Relaxed surfaces of Sc2C2Nb2AlCl (R-3m)

Miller indices refer to the conventional cell with roughly a = 3.2 Å, c = 83.7 Å. A slab's termination, or an adsorbate's site, needn't be the most stable one. Unless it was free, the lattice is the bulk crystal's, which may come from another functional.

A (0001) slab (2 Al, 4 C, 2 Cl, 4 Nb and 4 Sc atoms), relaxed in r2SCAN:
16
Lattice="3.2213 0 0 -1.6106 2.7897 0 0 0 39.9977" pbc="T T F"
Cl 0 0 7.452
Sc 0 1.86 9.17
C 1.611 0.93 10.467
Nb 0 0 11.644
Al 0 1.86 13.845
Nb 0 0 16.061
C 1.611 0.93 17.234
Sc 0 1.86 18.521
Sc 1.611 0.93 21.477
C 0 1.86 22.763
Nb 0 0 23.937
Al 1.611 0.93 26.152
Nb 0 0 28.354
C 0 1.86 29.531
Sc 1.611 0.93 30.827
Cl 0 0 32.545
